Relaxed structures from a DFT study of these cases:
- O in place of one Ru atom in the top plane of the Ru(10-10) surface
- O in place of one Ru atom 0.7 Å below the Ru(10-10) surface
- O in place of one Ru atom 3.0 Å below the Ru(10-10) surface
- O in place of one Ru atom 4.6 Å below the Ru(10-10) surface

They can include metastable forms, forms that only their symmetry keeps from distorting, and reference structures, such as a clean host or a free molecule. Many lattices were held, and may come from another functional. Learned potentials proposed many of the starting structures, and made any amorphous part.

A slab (1 O and 59 Ru atoms), relaxed in rev-vdW-DF2 with the first 18 atoms held:
60
Lattice="8.127 0 0 0 8.5463 0 0 0 23.7" pbc="T T F"
Ru 1.355 1.068 5.5
Ru 4.064 1.068 5.5
Ru 6.772 1.068 5.5
Ru 1.355 5.341 5.5
Ru 4.064 5.341 5.5
Ru 6.772 5.341 5.5
Ru 0 3.205 6.282
Ru 2.709 3.205 6.282
Ru 5.418 3.205 6.282
Ru 0 7.478 6.282
Ru 2.709 7.478 6.282
Ru 5.418 7.478 6.282
Ru 0 1.068 7.846
Ru 2.709 1.068 7.846
Ru 5.418 1.068 7.846
Ru 0 5.341 7.846
Ru 2.709 5.341 7.846
Ru 5.418 5.341 7.846
Ru 1.355 3.204 8.597
Ru 4.062 3.203 8.598
Ru 6.773 3.204 8.595
Ru 1.356 7.478 8.599
Ru 4.061 7.479 8.598
Ru 6.774 7.479 8.592
Ru 1.354 1.063 10.187
Ru 4.063 1.071 10.183
Ru 6.774 1.073 10.179
Ru 1.358 5.346 10.182
Ru 4.064 5.338 10.179
Ru 6.775 5.336 10.175
Ru 2.71 3.202 10.954
Ru 5.418 3.205 10.95
Ru 8.125 3.204 10.956
Ru 2.722 7.48 10.962
Ru 5.42 7.481 10.952
Ru 8.117 7.482 10.965
Ru 2.722 1.061 12.548
Ru 2.719 5.343 12.535
Ru 5.417 5.345 12.534
Ru 0.001 5.351 12.531
Ru 5.427 1.069 12.551
Ru 8.118 1.067 12.553
Ru 1.355 3.217 13.286
Ru 4.068 3.211 13.314
Ru 6.773 3.2 13.323
Ru 1.335 7.478 13.307
Ru 4.094 7.479 13.307
Ru 6.765 7.467 13.269
Ru 1.383 1.114 14.838
Ru 4.076 1.084 14.831
Ru 6.75 5.327 14.807
Ru 4.088 5.363 14.833
Ru 6.69 1.03 14.926
Ru 1.359 5.319 14.86
Ru 0.012 3.196 15.534
Ru 5.412 3.252 15.537
Ru 2.663 7.452 15.503
Ru 2.712 3.197 15.551
Ru 0.061 7.463 15.58
O 6.957 8.496 16.521

A slab (1 O and 59 Ru atoms), relaxed in rev-vdW-DF2 with the first 18 atoms held:
60
Lattice="8.127 0 0 0 8.5463 0 0 0 23.7" pbc="T T F"
Ru 1.355 1.068 5.5
Ru 4.064 1.068 5.5
Ru 6.772 1.068 5.5
Ru 1.355 5.341 5.5
Ru 4.064 5.341 5.5
Ru 6.772 5.341 5.5
Ru 0 3.205 6.282
Ru 2.709 3.205 6.282
Ru 5.418 3.205 6.282
Ru 0 7.478 6.282
Ru 2.709 7.478 6.282
Ru 5.418 7.478 6.282
Ru 0 1.068 7.846
Ru 2.709 1.068 7.846
Ru 5.418 1.068 7.846
Ru 0 5.341 7.846
Ru 2.709 5.341 7.846
Ru 5.418 5.341 7.846
Ru 1.354 3.207 8.596
Ru 4.063 3.204 8.598
Ru 6.773 3.204 8.598
Ru 1.355 7.477 8.598
Ru 4.061 7.479 8.597
Ru 6.775 7.479 8.597
Ru 1.355 1.061 10.172
Ru 4.065 1.071 10.186
Ru 6.772 1.071 10.186
Ru 1.354 5.348 10.188
Ru 4.064 5.338 10.179
Ru 6.771 5.338 10.179
Ru 2.71 3.207 10.95
Ru 5.418 3.203 10.96
Ru 8.126 3.207 10.95
Ru 2.724 7.478 10.967
Ru 5.418 7.48 10.958
Ru 8.112 7.478 10.966
Ru 0.004 1.073 12.528
Ru 2.708 1.073 12.528
Ru 5.419 1.068 12.547
Ru 2.724 5.35 12.541
Ru 5.418 5.33 12.547
Ru 8.113 5.35 12.541
Ru 1.355 3.196 13.285
Ru 4.059 3.195 13.319
Ru 6.777 3.195 13.321
Ru 1.356 7.482 13.305
Ru 4.079 7.486 13.305
Ru 6.758 7.486 13.304
Ru 1.356 1.108 14.848
Ru 1.354 5.314 14.85
Ru 4.106 5.339 14.835
Ru 6.729 5.34 14.835
Ru 4.102 1.024 14.886
Ru 6.737 1.021 14.889
Ru 0.046 3.244 15.549
Ru 2.664 3.246 15.549
Ru 5.419 3.188 15.546
Ru 0.06 7.471 15.51
Ru 2.65 7.471 15.51
O 5.418 1.362 16.393

A slab (1 O and 59 Ru atoms), relaxed in rev-vdW-DF2 with the first 18 atoms held:
60
Lattice="8.127 0 0 0 8.5463 0 0 0 23.7" pbc="T T F"
Ru 1.355 1.068 5.5
Ru 4.064 1.068 5.5
Ru 6.772 1.068 5.5
Ru 1.355 5.341 5.5
Ru 4.064 5.341 5.5
Ru 6.772 5.341 5.5
Ru 0 3.205 6.282
Ru 2.709 3.205 6.282
Ru 5.418 3.205 6.282
Ru 0 7.478 6.282
Ru 2.709 7.478 6.282
Ru 5.418 7.478 6.282
Ru 0 1.068 7.846
Ru 2.709 1.068 7.846
Ru 5.418 1.068 7.846
Ru 0 5.341 7.846
Ru 2.709 5.341 7.846
Ru 5.418 5.341 7.846
Ru 1.356 3.204 8.594
Ru 4.063 3.202 8.6
Ru 6.772 3.205 8.599
Ru 1.356 7.478 8.593
Ru 4.063 7.48 8.6
Ru 6.772 7.478 8.599
Ru 1.36 1.068 10.18
Ru 4.055 1.068 10.206
Ru 6.788 1.068 10.19
Ru 1.355 5.341 10.178
Ru 4.059 5.341 10.184
Ru 6.774 5.341 10.187
Ru 0.005 3.207 10.944
Ru 5.415 3.212 10.943
Ru 0.005 7.476 10.944
Ru 5.415 7.471 10.943
Ru 2.704 3.208 10.954
Ru 2.704 7.474 10.954
Ru 0.006 1.068 12.539
Ru 2.722 1.068 12.532
Ru 5.429 1.068 12.506
Ru 0.02 5.341 12.549
Ru 5.403 5.341 12.544
Ru 2.694 5.341 12.562
Ru 1.342 3.172 13.337
Ru 4.065 3.215 13.307
Ru 6.773 3.22 13.286
Ru 1.342 7.51 13.338
Ru 4.065 7.466 13.306
Ru 6.773 7.463 13.286
Ru 4.149 1.067 14.837
Ru 6.738 1.068 14.819
Ru 1.391 5.34 14.856
Ru 3.997 5.341 14.883
Ru 6.8 5.341 14.871
Ru 2.634 3.029 15.488
Ru 8.077 3.209 15.496
Ru 5.445 3.262 15.547
Ru 5.445 7.421 15.547
Ru 8.077 7.471 15.496
Ru 2.634 7.651 15.488
O 2.753 1.067 16.226

A slab (1 O and 59 Ru atoms), relaxed in rev-vdW-DF2 with the first 18 atoms held:
60
Lattice="8.127 0 0 0 8.5463 0 0 0 23.7" pbc="T T F"
Ru 1.355 1.068 5.5
Ru 4.064 1.068 5.5
Ru 6.772 1.068 5.5
Ru 1.355 5.341 5.5
Ru 4.064 5.341 5.5
Ru 6.772 5.341 5.5
Ru 0 3.205 6.282
Ru 2.709 3.205 6.282
Ru 5.418 3.205 6.282
Ru 0 7.478 6.282
Ru 2.709 7.478 6.282
Ru 5.418 7.478 6.282
Ru 0 1.068 7.846
Ru 2.709 1.068 7.846
Ru 5.418 1.068 7.846
Ru 0 5.341 7.846
Ru 2.709 5.341 7.846
Ru 5.418 5.341 7.846
Ru 1.355 3.206 8.593
Ru 4.065 3.203 8.6
Ru 6.771 3.203 8.6
Ru 1.354 7.478 8.591
Ru 4.063 7.479 8.601
Ru 6.773 7.479 8.601
Ru 1.354 1.065 10.174
Ru 4.049 1.068 10.2
Ru 6.787 1.068 10.2
Ru 1.354 5.343 10.177
Ru 4.059 5.342 10.183
Ru 6.776 5.342 10.183
Ru 5.418 3.208 10.938
Ru 5.418 7.473 10.944
Ru 0.011 3.208 10.953
Ru 2.698 3.208 10.953
Ru 0.005 7.475 10.95
Ru 2.704 7.475 10.95
Ru 0.004 1.074 12.536
Ru 2.705 1.074 12.536
Ru 5.418 1.068 12.533
Ru 5.418 5.342 12.537
Ru 0.015 5.336 12.556
Ru 2.694 5.336 12.556
Ru 1.354 3.176 13.338
Ru 4.063 3.216 13.266
Ru 6.773 3.216 13.266
Ru 1.355 7.52 13.339
Ru 4.061 7.468 13.298
Ru 6.774 7.468 13.298
Ru 4.08 1.096 14.828
Ru 6.756 1.096 14.828
Ru 1.354 5.355 14.822
Ru 4.04 5.317 14.879
Ru 6.796 5.317 14.879
Ru 5.418 3.206 15.548
Ru 2.734 7.483 15.49
Ru 5.418 7.475 15.534
Ru 8.102 7.483 15.49
Ru 2.771 3.18 15.625
Ru 8.065 3.181 15.625
O 1.354 3.032 16.871

A slab (1 O and 59 Ru atoms), relaxed in rev-vdW-DF2 with the first 18 atoms held:
60
Lattice="8.127 0 0 0 8.5463 0 0 0 23.7" pbc="T T F"
Ru 1.355 1.068 5.5
Ru 4.064 1.068 5.5
Ru 6.772 1.068 5.5
Ru 1.355 5.341 5.5
Ru 4.064 5.341 5.5
Ru 6.772 5.341 5.5
Ru 0 3.205 6.282
Ru 2.709 3.205 6.282
Ru 5.418 3.205 6.282
Ru 0 7.478 6.282
Ru 2.709 7.478 6.282
Ru 5.418 7.478 6.282
Ru 0 1.068 7.846
Ru 2.709 1.068 7.846
Ru 5.418 1.068 7.846
Ru 0 5.341 7.846
Ru 2.709 5.341 7.846
Ru 5.418 5.341 7.846
Ru 1.355 3.202 8.598
Ru 4.063 3.209 8.596
Ru 6.772 3.202 8.598
Ru 1.354 7.475 8.589
Ru 4.063 7.47 8.596
Ru 6.773 7.475 8.589
Ru 1.375 1.051 10.155
Ru 4.064 1.065 10.175
Ru 6.752 1.051 10.155
Ru 1.347 5.341 10.184
Ru 6.779 5.341 10.185
Ru 4.063 5.355 10.178
Ru 0 3.203 10.905
Ru 2.719 3.21 10.95
Ru 5.408 3.21 10.95
Ru 0 7.492 10.974
Ru 2.705 7.489 10.953
Ru 5.422 7.489 10.953
Ru 2.754 1.039 12.541
Ru 5.374 1.039 12.541
O 0.001 2.066 12.514
Ru 2.702 5.344 12.545
Ru 5.425 5.344 12.545
Ru 0.001 5.38 12.534
Ru 1.415 3.191 13.331
Ru 4.064 3.197 13.302
Ru 6.713 3.191 13.331
Ru 1.333 7.497 13.286
Ru 4.064 7.461 13.325
Ru 6.795 7.497 13.286
Ru 1.35 5.339 14.838
Ru 6.778 5.339 14.838
Ru 1.361 1.025 14.891
Ru 6.769 1.025 14.891
Ru 4.065 1.059 14.866
Ru 4.064 5.349 14.866
Ru 2.686 3.198 15.54
Ru 5.443 3.198 15.54
Ru 0.001 7.479 15.539
Ru 0.001 3.198 15.55
Ru 2.703 7.473 15.565
Ru 5.426 7.473 15.565

A slab (1 O and 59 Ru atoms), relaxed in rev-vdW-DF2 with the first 18 atoms held:
60
Lattice="8.127 0 0 0 8.5463 0 0 0 23.7" pbc="T T F"
Ru 1.355 1.068 5.5
Ru 4.064 1.068 5.5
Ru 6.772 1.068 5.5
Ru 1.355 5.341 5.5
Ru 4.064 5.341 5.5
Ru 6.772 5.341 5.5
Ru 0 3.205 6.282
Ru 2.709 3.205 6.282
Ru 5.418 3.205 6.282
Ru 0 7.478 6.282
Ru 2.709 7.478 6.282
Ru 5.418 7.478 6.282
Ru 0 1.068 7.846
Ru 2.709 1.068 7.846
Ru 5.418 1.068 7.846
Ru 0 5.341 7.846
Ru 2.709 5.341 7.846
Ru 5.418 5.341 7.846
Ru 1.362 3.199 8.6
Ru 4.063 3.207 8.597
Ru 6.765 3.199 8.6
Ru 1.359 7.48 8.594
Ru 4.063 7.48 8.599
Ru 6.768 7.48 8.594
Ru 1.359 1.088 10.212
Ru 4.063 1.067 10.175
Ru 6.768 1.088 10.212
Ru 1.358 5.341 10.181
Ru 4.063 5.339 10.18
Ru 6.769 5.341 10.181
Ru 2.712 3.212 10.973
Ru 5.415 3.212 10.973
Ru 0 3.263 10.965
Ru 0 7.452 10.975
Ru 2.719 7.461 10.972
Ru 5.407 7.461 10.972
O 0 0.797 11.671
Ru 0 5.34 12.547
Ru 2.703 5.338 12.548
Ru 5.424 5.338 12.548
Ru 2.748 1.069 12.561
Ru 5.378 1.069 12.561
Ru 1.336 3.206 13.305
Ru 4.064 3.214 13.326
Ru 6.791 3.206 13.304
Ru 1.349 7.465 13.326
Ru 4.063 7.469 13.332
Ru 6.778 7.466 13.326
Ru 1.332 1.069 14.849
Ru 6.794 1.069 14.849
Ru 6.762 5.338 14.85
Ru 4.063 1.069 14.867
Ru 1.365 5.338 14.85
Ru 4.064 5.337 14.88
Ru 0 3.224 15.525
Ru 0 7.457 15.532
Ru 2.699 3.187 15.556
Ru 5.428 3.187 15.557
Ru 2.7 7.493 15.559
Ru 5.427 7.493 15.559

A slab (1 O and 59 Ru atoms), relaxed in rev-vdW-DF2 with the first 18 atoms held:
60
Lattice="8.127 0 0 0 8.5463 0 0 0 23.7" pbc="T T F"
Ru 1.355 1.068 5.5
Ru 4.064 1.068 5.5
Ru 6.772 1.068 5.5
Ru 1.355 5.341 5.5
Ru 4.064 5.341 5.5
Ru 6.772 5.341 5.5
Ru 0 3.205 6.282
Ru 2.709 3.205 6.282
Ru 5.418 3.205 6.282
Ru 0 7.478 6.282
Ru 2.709 7.478 6.282
Ru 5.418 7.478 6.282
Ru 0 1.068 7.846
Ru 2.709 1.068 7.846
Ru 5.418 1.068 7.846
Ru 0 5.341 7.846
Ru 2.709 5.341 7.846
Ru 5.418 5.341 7.846
Ru 1.355 3.2 8.606
Ru 4.064 3.217 8.595
Ru 6.772 3.2 8.606
Ru 1.361 7.458 8.565
Ru 4.063 7.474 8.595
Ru 6.766 7.458 8.565
Ru 1.394 1.07 10.161
Ru 4.064 1.066 10.177
Ru 6.734 1.07 10.161
Ru 4.064 5.326 10.176
Ru 1.338 5.353 10.191
Ru 6.789 5.353 10.191
Ru 2.755 7.458 10.948
Ru 5.373 7.458 10.947
Ru 2.703 3.206 10.954
Ru 5.425 3.206 10.954
Ru 0 3.259 10.958
O 0 8.459 10.961
Ru 2.713 1.073 12.546
Ru 5.416 1.073 12.546
Ru 0 5.351 12.524
Ru 2.704 5.351 12.541
Ru 5.424 5.351 12.541
Ru 0.001 1.068 12.589
Ru 1.347 3.204 13.306
Ru 4.064 3.213 13.308
Ru 6.781 3.204 13.307
Ru 1.375 7.455 13.331
Ru 4.064 7.48 13.31
Ru 6.753 7.455 13.331
Ru 1.356 1.074 14.858
Ru 4.064 1.08 14.867
Ru 6.774 1.074 14.859
Ru 1.352 5.329 14.872
Ru 4.064 5.325 14.863
Ru 6.777 5.329 14.872
Ru 0.001 7.486 15.545
Ru 2.697 7.472 15.52
Ru 5.431 7.472 15.52
Ru 0.001 3.213 15.552
Ru 2.71 3.205 15.557
Ru 5.419 3.205 15.557

A slab (1 O and 59 Ru atoms), relaxed in rev-vdW-DF2 with the first 18 atoms held:
60
Lattice="8.127 0 0 0 8.5463 0 0 0 23.7" pbc="T T F"
Ru 1.355 1.068 5.5
Ru 4.064 1.068 5.5
Ru 6.772 1.068 5.5
Ru 1.355 5.341 5.5
Ru 4.064 5.341 5.5
Ru 6.772 5.341 5.5
Ru 0 3.205 6.282
Ru 2.709 3.205 6.282
Ru 5.418 3.205 6.282
Ru 0 7.478 6.282
Ru 2.709 7.478 6.282
Ru 5.418 7.478 6.282
Ru 0 1.068 7.846
Ru 2.709 1.068 7.846
Ru 5.418 1.068 7.846
Ru 0 5.341 7.846
Ru 2.709 5.341 7.846
Ru 5.418 5.341 7.846
Ru 1.359 3.205 8.616
Ru 4.066 3.205 8.596
Ru 6.781 3.205 8.593
Ru 1.353 7.478 8.56
Ru 4.084 7.478 8.589
Ru 6.759 7.478 8.573
Ru 1.332 1.063 10.205
Ru 4.083 1.068 10.178
Ru 6.783 1.091 10.189
Ru 1.332 5.346 10.205
Ru 4.083 5.342 10.178
Ru 6.783 5.319 10.19
O 0.828 7.48 10.524
Ru 0.004 3.205 10.956
Ru 2.707 3.205 10.951
Ru 5.429 3.205 10.95
Ru 2.79 7.478 10.957
Ru 5.458 7.478 10.952
Ru 2.704 1.08 12.549
Ru 5.433 1.072 12.535
Ru 8.119 1.086 12.537
Ru 2.705 5.33 12.548
Ru 5.433 5.338 12.535
Ru 8.12 5.324 12.536
Ru 1.359 3.205 13.307
Ru 4.071 3.205 13.31
Ru 6.78 3.205 13.312
Ru 1.354 7.478 13.316
Ru 4.076 7.478 13.289
Ru 6.783 7.478 13.278
Ru 1.361 1.075 14.865
Ru 4.074 1.074 14.856
Ru 6.785 1.068 14.862
Ru 1.361 5.335 14.865
Ru 4.074 5.336 14.856
Ru 6.785 5.342 14.862
Ru 0.008 3.206 15.546
Ru 0.012 7.478 15.532
Ru 2.7 7.478 15.507
Ru 5.45 7.478 15.501
Ru 2.721 3.204 15.553
Ru 5.426 3.205 15.553
